Relaxed crystal structures

Mg4HgS5 (I-4), relaxed in r2SCAN:
{"group": "I-4", "cell": {"a": 9.027, "c": 5.713}, "sites": [["Hg", "2a", 0, 0, 0], ["Mg", "8g", 0.4005, 0.198, -0.0013], ["S", "2c", 0, 0.5, 0.25], ["S", "8g", 0.2074, 0.1042, 0.2608]]}

Li2HgAl2S5 (C2), relaxed in r2SCAN:
{"group": "I2", "cell": {"a": 8.872, "b": 5.53, "c": 8.505, "beta": 92.59}, "sites": [["Hg", "2a", 0, 0, 0], ["Al", "4c", 0.8041, 0.0448, 0.4021], ["Li", "4c", 0.597, 0.039, 0.8044], ["S", "4c", 0.8797, 0.2958, 0.2063], ["S", "4c", 0.7809, 0.754, 0.8985], ["S", "2b", 0.5, 0.3194, 0]]}

Li2HgAl2S5 (C2), relaxed in r2SCAN:
{"group": "C2", "cell": {"a": 11.943, "b": 5.563, "c": 12.605, "beta": 87.9}, "sites": [["Hg", "4c", 0.9574, 0.27, 0.1753], ["Al", "4c", 0.8482, 0.2426, 0.4548], ["Al", "4c", 0.6511, 0.2507, 0.0474], ["Li", "4c", 0.7539, 0.2575, 0.7463], ["Li", "4c", 0.5519, 0.2552, 0.3595], ["S", "2a", 0, 0.9744, 0], ["S", "4c", 0.893, 0, 0.3174], ["S", "4c", 0.7903, 0.0001, 0.5907], ["S", "4c", 0.7116, 0.0162, 0.9097], ["S", "4c", 0.6134, 0.0524, 0.1962], ["S", "2b", 0, 0.4621, 0.5]]}

Li6Hg3Al4SiS14 (P3), relaxed in r2SCAN:
{"group": "P3", "cell": {"a": 10.278, "c": 6.417}, "sites": [["Hg", "3d", 0.607, 0.0665, 0.005], ["Li", "3d", 0.0664, 0.2378, -0.0276], ["Li", "3d", 0.3802, 0.8978, 0.4934], ["Al", "3d", 0.9413, 0.7712, 0.4704], ["Al", "1c", "2/3", "1/3", 0.4778], ["Si", "1b", "1/3", "2/3", -0.0215], ["S", "1c", "2/3", "1/3", 0.1264], ["S", "3d", 0.9337, 0.769, 0.1242], ["S", "3d", 0.3511, 0.8673, 0.1058], ["S", "1b", "1/3", "2/3", 0.6521], ["S", "3d", 0.0592, 0.2323, 0.5945], ["S", "3d", 0.647, 0.1122, 0.5889]]}

Li2HgAl2S5 (C2), relaxed in r2SCAN:
{"group": "C2", "cell": {"a": 19.756, "b": 5.644, "c": 7.652, "beta": 102.98}, "sites": [["Hg", "4c", 0.1168, 0.264, 0.0467], ["Al", "4c", 0.5034, 0.2544, 0.2545], ["Al", "4c", 0.7037, 0.2738, 0.3601], ["Li", "4c", 0.3057, 0.2534, 0.1605], ["Li", "4c", 0.9014, 0.2549, 0.4528], ["S", "2a", 0, 0.9796, 0], ["S", "4c", 0.2115, 0.9739, 0.1147], ["S", "4c", 0.4111, 0.022, 0.2199], ["S", "4c", 0.6049, 0.0473, 0.3158], ["S", "4c", 0.7951, 0.0195, 0.4063], ["S", "2b", 0, 0.9845, 0.5]]}

Li2HgAl2S5 (Cm), relaxed in r2SCAN:
{"group": "Cm", "cell": {"a": 6.832, "b": 19.264, "c": 6.38, "beta": 90.12}, "sites": [["Hg", "4b", 0.51, 0.1109, 0.005], ["Al", "2a", -0.0127, 0, -0.0052], ["Al", "2a", 0.2986, 0, 0.4969], ["Al", "4b", 0.3239, 0.2019, 0.4793], ["Li", "4b", -0.0063, 0.1994, 0.9899], ["Li", "4b", 0.8322, 0.104, 0.496], ["S", "2a", 0.2952, 0, 0.1382], ["S", "4b", 0.8501, 0.0959, 0.1164], ["S", "4b", 0.3092, 0.2078, 0.1325], ["S", "2a", -0.0024, 0, 0.6371], ["S", "4b", 0.4666, 0.0983, 0.5906], ["S", "4b", 0.0144, 0.2113, 0.6118]]}

Li4Hg2Al2SiS9 (C2), relaxed in r2SCAN:
{"group": "C2", "cell": {"a": 12.041, "b": 5.583, "c": 11.665, "beta": 105.98}, "sites": [["Hg", "4c", 0.01, 0.268, 0.1902], ["Al", "4c", 0.1675, 0.7397, 0.0539], ["Si", "2b", 0, 0.2534, 0.5], ["Li", "4c", 0.3347, 0.2463, 0.2933], ["Li", "4c", 0.1724, 0.7409, 0.3989], ["S", "2a", 0, 0.96, 0], ["S", "4c", 0.3164, 0.0106, 0.1019], ["S", "4c", 0.6785, 0.0343, 0.218], ["S", "4c", 0.0036, 0.0038, 0.3583], ["S", "4c", 0.3488, 0.9608, 0.4534]]}

Li2HgAl2S5 (C2221), relaxed in r2SCAN:
{"group": "C222_1", "cell": {"a": 28.173, "b": 5.487, "c": 5.392}, "sites": [["Hg", "4a", 0.0644, 0, 0], ["Al", "4a", 0.4514, 0, 0], ["Al", "4a", 0.2509, 0, 0], ["Li", "4a", 0.8466, 0, 0], ["Li", "4a", 0.6516, 0, 0], ["S", "4b", 0, 0.2752, 0.25], ["S", "8c", 0.1011, 0.7209, 0.2891], ["S", "8c", 0.2051, 0.7518, 0.7544]]}

Li2HgGaAlS5 (C2), relaxed in r2SCAN:
{"group": "C2", "cell": {"a": 11.974, "b": 5.574, "c": 12.605, "beta": 87.93}, "sites": [["Hg", "4c", 0.9569, 0.27, 0.1748], ["Al", "4c", 0.8481, 0.2457, 0.455], ["Ga", "4c", 0.651, 0.2514, 0.0479], ["Li", "4c", 0.7535, 0.2613, 0.7456], ["Li", "4c", 0.5514, 0.2601, 0.3605], ["S", "2a", 0, 0.9826, 0], ["S", "4c", 0.8929, 0.0027, 0.3182], ["S", "4c", 0.7901, 0.0029, 0.5906], ["S", "4c", 0.7107, 0.019, 0.9075], ["S", "4c", 0.6121, 0.0525, 0.198], ["S", "2b", 0, 0.4644, 0.5]]}
